Relaxed structures from a DFT study of thiophene adsorbed on bare Ru(0001)

They can include metastable forms and reference structures, such as a clean host or a free molecule. Learned potentials proposed many of the starting structures, and made any amorphous part.

A slab (C4H4Ru64S), relaxed in r2SCAN+rVV10 with the first 32 atoms held:
73
Lattice="10.788 0 0 -5.394 9.3427 0 0 0 27" pbc="T T F"
Ru 0 1.557 5
Ru 2.697 1.557 5
Ru 5.394 1.557 5
Ru 8.091 1.557 5
Ru -1.349 3.893 5
Ru 1.349 3.893 5
Ru 4.045 3.893 5
Ru 6.743 3.893 5
Ru -2.697 6.229 5
Ru 0 6.229 5
Ru 2.697 6.229 5
Ru 5.394 6.229 5
Ru -4.045 8.564 5
Ru -1.349 8.564 5
Ru 1.349 8.564 5
Ru 4.045 8.564 5
Ru 1.349 0.779 7.126
Ru 4.045 0.779 7.126
Ru 6.743 0.779 7.126
Ru 9.44 0.779 7.126
Ru 0 3.114 7.126
Ru 2.697 3.114 7.126
Ru 5.394 3.114 7.126
Ru 8.091 3.114 7.126
Ru -1.349 5.45 7.126
Ru 1.349 5.45 7.126
Ru 4.045 5.45 7.126
Ru 6.743 5.45 7.126
Ru -2.697 7.786 7.126
Ru 0 7.786 7.126
Ru 2.697 7.786 7.126
Ru 5.394 7.786 7.126
Ru 0.005 1.56 9.235
Ru 2.709 1.56 9.236
Ru 1.357 3.887 9.236
Ru -2.695 6.226 9.223
Ru 0.002 6.232 9.237
Ru 2.71 6.231 9.235
Ru 5.405 6.225 9.223
Ru -4.037 8.552 9.245
Ru -1.346 8.56 9.243
Ru 4.058 8.56 9.242
Ru 5.405 1.559 9.257
Ru 8.098 1.558 9.258
Ru -1.335 3.89 9.254
Ru 4.049 3.892 9.253
Ru 6.75 3.891 9.26
Ru 1.356 8.559 9.256
Ru 1.356 0.8 11.321
Ru 4.087 0.796 11.283
Ru 6.749 0.778 11.297
Ru 9.41 0.791 11.283
Ru -0.007 3.14 11.289
Ru 2.71 3.142 11.288
Ru 5.397 3.116 11.295
Ru 8.1 3.116 11.295
Ru -1.321 5.438 11.278
Ru 4.026 5.437 11.282
Ru 6.746 5.447 11.285
Ru 1.351 5.451 11.292
Ru 0.03 7.777 11.289
Ru 2.672 7.776 11.29
Ru -2.666 7.796 11.436
Ru 5.372 7.797 11.435
C -3.328 7.071 13.471
C 5.997 7.085 13.472
C -2.751 8.38 13.49
C 5.446 8.405 13.485
S 1.359 0.3 13.617
H -2.791 6.217 13.869
H 5.445 6.243 13.875
H -1.824 8.614 13.999
H 4.522 8.66 13.99

A slab (C4H4Ru64S), relaxed in r2SCAN+rVV10 with the first 32 atoms held:
73
Lattice="10.788 0 0 -5.394 9.3427 0 0 0 27" pbc="T T F"
Ru 0 1.557 5
Ru 2.697 1.557 5
Ru 5.394 1.557 5
Ru 8.091 1.557 5
Ru -1.349 3.893 5
Ru 1.349 3.893 5
Ru 4.045 3.893 5
Ru 6.743 3.893 5
Ru -2.697 6.229 5
Ru 0 6.229 5
Ru 2.697 6.229 5
Ru 5.394 6.229 5
Ru -4.045 8.564 5
Ru -1.349 8.564 5
Ru 1.349 8.564 5
Ru 4.045 8.564 5
Ru 1.349 0.779 7.126
Ru 4.045 0.779 7.126
Ru 6.743 0.779 7.126
Ru 9.44 0.779 7.126
Ru 0 3.114 7.126
Ru 2.697 3.114 7.126
Ru 5.394 3.114 7.126
Ru 8.091 3.114 7.126
Ru -1.349 5.45 7.126
Ru 1.349 5.45 7.126
Ru 4.045 5.45 7.126
Ru 6.743 5.45 7.126
Ru -2.697 7.786 7.126
Ru 0 7.786 7.126
Ru 2.697 7.786 7.126
Ru 5.394 7.786 7.126
Ru 5.403 1.55 9.24
Ru -1.334 3.877 9.233
Ru 1.359 3.901 9.244
Ru 4.048 3.892 9.244
Ru 6.753 3.889 9.24
Ru -2.704 6.234 9.237
Ru 0.013 6.22 9.217
Ru 2.697 6.217 9.242
Ru -4.032 8.557 9.244
Ru -1.356 8.567 9.239
Ru 1.371 8.56 9.233
Ru 0.015 1.545 9.263
Ru 2.706 1.551 9.256
Ru 8.094 1.556 9.253
Ru 5.404 6.224 9.255
Ru 4.063 8.558 9.263
Ru 1.365 0.772 11.3
Ru 4.041 0.831 11.293
Ru 6.764 0.797 11.287
Ru 9.439 0.779 11.293
Ru 0.025 3.067 11.287
Ru 2.714 3.114 11.298
Ru 5.4 3.111 11.296
Ru 8.086 3.088 11.287
Ru -1.375 5.39 11.274
Ru 4.056 5.436 11.298
Ru 6.696 5.427 11.293
Ru 0.037 7.841 11.271
Ru 2.752 7.787 11.287
Ru 5.407 7.775 11.3
Ru 1.326 5.463 11.441
Ru -2.677 7.773 11.408
C -1.134 5.388 13.357
C 0.142 7.667 13.358
C 0.323 5.259 13.509
C 1.012 6.495 13.507
S -1.593 7.144 13.469
H -1.786 4.751 13.948
H 0.349 8.562 13.938
H 0.74 4.378 13.983
H 1.99 6.605 13.962

A slab (C4H4Ru64S), relaxed in r2SCAN+rVV10 with the first 32 atoms held:
73
Lattice="10.788 0 0 -5.394 9.3427 0 0 0 27" pbc="T T F"
Ru 0 1.557 5
Ru 2.697 1.557 5
Ru 5.394 1.557 5
Ru 8.091 1.557 5
Ru -1.349 3.893 5
Ru 1.349 3.893 5
Ru 4.045 3.893 5
Ru 6.743 3.893 5
Ru -2.697 6.229 5
Ru 0 6.229 5
Ru 2.697 6.229 5
Ru 5.394 6.229 5
Ru -4.045 8.564 5
Ru -1.349 8.564 5
Ru 1.349 8.564 5
Ru 4.045 8.564 5
Ru 1.349 0.779 7.126
Ru 4.045 0.779 7.126
Ru 6.743 0.779 7.126
Ru 9.44 0.779 7.126
Ru 0 3.114 7.126
Ru 2.697 3.114 7.126
Ru 5.394 3.114 7.126
Ru 8.091 3.114 7.126
Ru -1.349 5.45 7.126
Ru 1.349 5.45 7.126
Ru 4.045 5.45 7.126
Ru 6.743 5.45 7.126
Ru -2.697 7.786 7.126
Ru 0 7.786 7.126
Ru 2.697 7.786 7.126
Ru 5.394 7.786 7.126
Ru 0.004 1.562 9.201
Ru 2.702 1.551 9.243
Ru 5.405 1.552 9.248
Ru 0.009 6.226 9.243
Ru 2.714 6.234 9.232
Ru -4.038 8.552 9.237
Ru -1.34 8.557 9.248
Ru 1.359 8.559 9.237
Ru 8.103 1.554 9.252
Ru -1.336 3.883 9.25
Ru 1.346 3.881 9.256
Ru 4.049 3.886 9.25
Ru 6.745 3.887 9.253
Ru -2.688 6.225 9.255
Ru 5.405 6.218 9.253
Ru 4.046 8.567 9.261
Ru 1.389 0.733 11.322
Ru 4.089 0.76 11.284
Ru 6.746 0.777 11.292
Ru 9.419 0.753 11.337
Ru 5.423 3.106 11.287
Ru 8.053 3.131 11.293
Ru 6.745 5.45 11.292
Ru -1.377 5.462 11.289
Ru 1.345 5.47 11.319
Ru 4.076 5.466 11.283
Ru 5.392 7.736 11.284
Ru -2.693 7.772 11.287
Ru 0.003 7.807 11.287
Ru 2.696 7.787 11.291
Ru 2.757 3.113 11.411
Ru -0.019 3.182 11.491
C 0.049 1.566 12.742
H 9.895 1.046 13.183
S 0.785 4.43 13.315
C 1.247 1.213 13.444
C 2.373 2.12 13.544
C 2.323 3.537 13.485
H 3.275 1.695 13.979
H 3.107 4.097 13.987
H 1.261 0.342 14.094

A slab (C4H4Ru64S), relaxed in rev-vdW-DF2 with the first 32 atoms held:
73
Lattice="10.8452 0 0 -5.4226 9.3922 0 0 0 27.1431" pbc="T T F"
Ru 0 1.565 5.026
Ru 2.711 1.565 5.026
Ru 5.423 1.565 5.026
Ru 8.134 1.565 5.026
Ru -1.356 3.914 5.026
Ru 1.356 3.914 5.026
Ru 4.066 3.914 5.026
Ru 6.779 3.914 5.026
Ru -2.711 6.262 5.026
Ru 0 6.262 5.026
Ru 2.711 6.262 5.026
Ru 5.423 6.262 5.026
Ru -4.066 8.609 5.026
Ru -1.356 8.609 5.026
Ru 1.356 8.609 5.026
Ru 4.066 8.609 5.026
Ru 1.356 0.783 7.164
Ru 4.066 0.783 7.164
Ru 6.779 0.783 7.164
Ru 9.49 0.783 7.164
Ru 0 3.131 7.164
Ru 2.711 3.131 7.164
Ru 5.423 3.131 7.164
Ru 8.134 3.131 7.164
Ru -1.356 5.479 7.164
Ru 1.356 5.479 7.164
Ru 4.066 5.479 7.164
Ru 6.779 5.479 7.164
Ru -2.711 7.827 7.164
Ru 0 7.827 7.164
Ru 2.711 7.827 7.164
Ru 5.423 7.827 7.164
Ru 0.002 1.569 9.283
Ru 2.722 1.568 9.284
Ru 5.431 1.567 9.304
Ru 8.14 1.566 9.305
Ru -1.344 3.912 9.301
Ru 1.363 3.909 9.284
Ru 4.069 3.913 9.3
Ru 6.785 3.913 9.306
Ru -2.711 6.26 9.273
Ru 0.001 6.265 9.285
Ru 2.723 6.264 9.283
Ru 5.433 6.259 9.272
Ru -4.06 8.598 9.293
Ru -1.354 8.606 9.292
Ru 1.362 8.605 9.303
Ru 4.078 8.607 9.292
Ru 4.107 0.802 11.344
Ru 9.459 0.797 11.344
Ru 2.722 3.157 11.35
Ru -1.328 5.467 11.34
Ru 4.045 5.466 11.343
Ru 6.781 5.472 11.346
Ru 1.36 0.804 11.379
Ru 6.783 0.783 11.358
Ru 5.425 3.134 11.356
Ru 8.141 3.134 11.356
Ru -0.006 3.157 11.35
Ru 1.357 5.481 11.354
Ru 0.029 7.817 11.35
Ru 2.688 7.816 11.351
Ru -2.681 7.839 11.492
Ru 5.401 7.839 11.491
C -3.331 7.117 13.54
C 6.047 7.121 13.54
C -2.761 8.433 13.553
C 5.484 8.441 13.552
S 1.366 0.304 13.683
H -2.785 6.26 13.941
H 5.496 6.269 13.945
H -1.827 8.678 14.062
H 4.554 8.691 14.065

A slab (C4H4Ru64S), relaxed in vdW-DF2 with the first 32 atoms held:
73
Lattice="11.1785 0 0 -5.5893 9.6809 0 0 0 27.9774" pbc="T T F"
Ru 0 1.613 5.181
Ru 2.795 1.613 5.181
Ru 5.589 1.613 5.181
Ru 8.384 1.613 5.181
Ru -1.398 4.034 5.181
Ru 1.398 4.034 5.181
Ru 4.191 4.034 5.181
Ru 6.987 4.034 5.181
Ru -2.795 6.455 5.181
Ru 0 6.455 5.181
Ru 2.795 6.455 5.181
Ru 5.589 6.455 5.181
Ru -4.191 8.874 5.181
Ru -1.398 8.874 5.181
Ru 1.398 8.874 5.181
Ru 4.191 8.874 5.181
Ru 1.398 0.807 7.384
Ru 4.191 0.807 7.384
Ru 6.987 0.807 7.384
Ru 9.782 0.807 7.384
Ru 0 3.227 7.384
Ru 2.795 3.227 7.384
Ru 5.589 3.227 7.384
Ru 8.384 3.227 7.384
Ru -1.398 5.647 7.384
Ru 1.398 5.647 7.384
Ru 4.191 5.647 7.384
Ru 6.987 5.647 7.384
Ru -2.795 8.068 7.384
Ru 0 8.068 7.384
Ru 2.795 8.068 7.384
Ru 5.589 8.068 7.384
Ru 0.004 1.617 9.57
Ru 2.803 1.616 9.571
Ru 5.598 1.615 9.585
Ru 8.388 1.615 9.585
Ru -1.386 4.032 9.584
Ru 1.404 4.029 9.567
Ru 4.193 4.034 9.584
Ru 6.993 4.031 9.587
Ru -2.795 6.457 9.558
Ru 0.002 6.458 9.568
Ru 2.805 6.458 9.566
Ru 5.599 6.457 9.559
Ru -4.186 8.86 9.589
Ru -1.403 8.866 9.585
Ru 1.403 8.871 9.588
Ru 4.208 8.866 9.584
Ru 1.404 0.841 11.735
Ru 4.239 0.832 11.683
Ru 6.992 0.808 11.701
Ru 9.743 0.827 11.681
Ru 5.59 3.23 11.699
Ru 8.392 3.232 11.7
Ru -0.01 3.257 11.694
Ru 2.809 3.258 11.693
Ru -1.369 5.638 11.683
Ru 4.169 5.637 11.687
Ru 6.989 5.619 11.675
Ru 1.398 5.65 11.699
Ru 0.028 8.053 11.697
Ru 2.768 8.054 11.697
Ru -2.756 8.078 11.873
Ru 5.553 8.083 11.876
C -2.894 8.695 14.018
C 5.67 8.737 14.014
S 1.407 0.32 14.131
C -3.495 7.403 14.066
C 6.226 7.426 14.065
H -2.955 6.533 14.41
H 5.66 6.575 14.416
H -1.951 8.936 14.488
H 4.731 9.011 14.474

A slab (C4H4Ru64S), relaxed in rev-vdW-DF2 with the first 32 atoms held:
73
Lattice="10.8452 0 0 -5.4226 9.3922 0 0 0 27.1431" pbc="T T F"
Ru 0 1.565 5.026
Ru 2.711 1.565 5.026
Ru 5.423 1.565 5.026
Ru 8.134 1.565 5.026
Ru -1.356 3.914 5.026
Ru 1.356 3.914 5.026
Ru 4.066 3.914 5.026
Ru 6.779 3.914 5.026
Ru -2.711 6.262 5.026
Ru 0 6.262 5.026
Ru 2.711 6.262 5.026
Ru 5.423 6.262 5.026
Ru -4.066 8.609 5.026
Ru -1.356 8.609 5.026
Ru 1.356 8.609 5.026
Ru 4.066 8.609 5.026
Ru 1.356 0.783 7.164
Ru 4.066 0.783 7.164
Ru 6.779 0.783 7.164
Ru 9.49 0.783 7.164
Ru 0 3.131 7.164
Ru 2.711 3.131 7.164
Ru 5.423 3.131 7.164
Ru 8.134 3.131 7.164
Ru -1.356 5.479 7.164
Ru 1.356 5.479 7.164
Ru 4.066 5.479 7.164
Ru 6.779 5.479 7.164
Ru -2.711 7.827 7.164
Ru 0 7.827 7.164
Ru 2.711 7.827 7.164
Ru 5.423 7.827 7.164
Ru 0.004 1.572 9.252
Ru 2.717 1.56 9.292
Ru 5.433 1.561 9.296
Ru 8.145 1.563 9.3
Ru -1.345 3.905 9.298
Ru 1.353 3.902 9.304
Ru 4.069 3.907 9.299
Ru 6.78 3.908 9.301
Ru -2.702 6.258 9.302
Ru 0.008 6.26 9.29
Ru 2.727 6.267 9.28
Ru 5.431 6.253 9.301
Ru -4.06 8.598 9.284
Ru -1.348 8.603 9.296
Ru 1.366 8.605 9.286
Ru 4.067 8.614 9.309
Ru 4.111 0.763 11.345
Ru 5.451 3.123 11.348
Ru -1.385 5.492 11.349
Ru 4.097 5.496 11.345
Ru -2.707 7.814 11.348
Ru 0.003 7.849 11.349
Ru 5.421 7.779 11.346
Ru 1.397 0.736 11.38
Ru 6.782 0.781 11.354
Ru 9.47 0.76 11.396
Ru 8.096 3.149 11.355
Ru 1.352 5.499 11.377
Ru 6.781 5.479 11.352
Ru 2.71 7.829 11.353
Ru 2.77 3.13 11.47
Ru -0.017 3.199 11.545
C 0.054 1.578 12.805
H 9.951 1.07 13.259
S 0.785 4.452 13.381
C 1.259 1.227 13.507
C 2.335 3.56 13.547
C 2.387 2.139 13.609
H 3.294 1.712 14.052
H 3.12 4.128 14.056
H 1.274 0.351 14.165

A slab (C4H4Ru64S), relaxed in vdW-DF2 with the first 32 atoms held:
73
Lattice="11.1785 0 0 -5.5893 9.6809 0 0 0 27.9774" pbc="T T F"
Ru 0 1.613 5.181
Ru 2.795 1.613 5.181
Ru 5.589 1.613 5.181
Ru 8.384 1.613 5.181
Ru -1.398 4.034 5.181
Ru 1.398 4.034 5.181
Ru 4.191 4.034 5.181
Ru 6.987 4.034 5.181
Ru -2.795 6.455 5.181
Ru 0 6.455 5.181
Ru 2.795 6.455 5.181
Ru 5.589 6.455 5.181
Ru -4.191 8.874 5.181
Ru -1.398 8.874 5.181
Ru 1.398 8.874 5.181
Ru 4.191 8.874 5.181
Ru 1.398 0.807 7.384
Ru 4.191 0.807 7.384
Ru 6.987 0.807 7.384
Ru 9.782 0.807 7.384
Ru 0 3.227 7.384
Ru 2.795 3.227 7.384
Ru 5.589 3.227 7.384
Ru 8.384 3.227 7.384
Ru -1.398 5.647 7.384
Ru 1.398 5.647 7.384
Ru 4.191 5.647 7.384
Ru 6.987 5.647 7.384
Ru -2.795 8.068 7.384
Ru 0 8.068 7.384
Ru 2.795 8.068 7.384
Ru 5.589 8.068 7.384
Ru 0.005 1.624 9.539
Ru 2.795 1.607 9.589
Ru 5.601 1.609 9.577
Ru 8.397 1.612 9.585
Ru -1.383 4.025 9.582
Ru 1.39 4.021 9.593
Ru 4.194 4.028 9.587
Ru 6.987 4.027 9.583
Ru 5.599 6.447 9.582
Ru -2.787 6.453 9.585
Ru 0.01 6.45 9.576
Ru 2.808 6.458 9.564
Ru -4.185 8.868 9.575
Ru -1.391 8.866 9.578
Ru 1.406 8.868 9.568
Ru 4.191 8.879 9.594
Ru 4.248 0.778 11.684
Ru 6.993 0.805 11.697
Ru 9.758 0.779 11.727
Ru 5.618 3.214 11.691
Ru 8.347 3.246 11.697
Ru 6.989 5.645 11.695
Ru -1.435 5.661 11.688
Ru 1.399 5.664 11.732
Ru 4.226 5.672 11.685
Ru 5.585 8.014 11.689
Ru -2.791 8.059 11.693
Ru 0.004 8.089 11.693
Ru 2.791 8.067 11.695
Ru 1.436 0.756 11.754
Ru 2.876 3.22 11.806
Ru -0.036 3.299 11.944
C 0.066 1.647 13.242
H 10.324 1.153 13.676
S 0.869 4.587 13.812
C 1.26 1.309 13.965
C 2.388 3.612 14.001
C 2.383 2.205 14.136
H 3.197 4.159 14.471
H 1.265 0.423 14.596
H 3.272 1.765 14.577
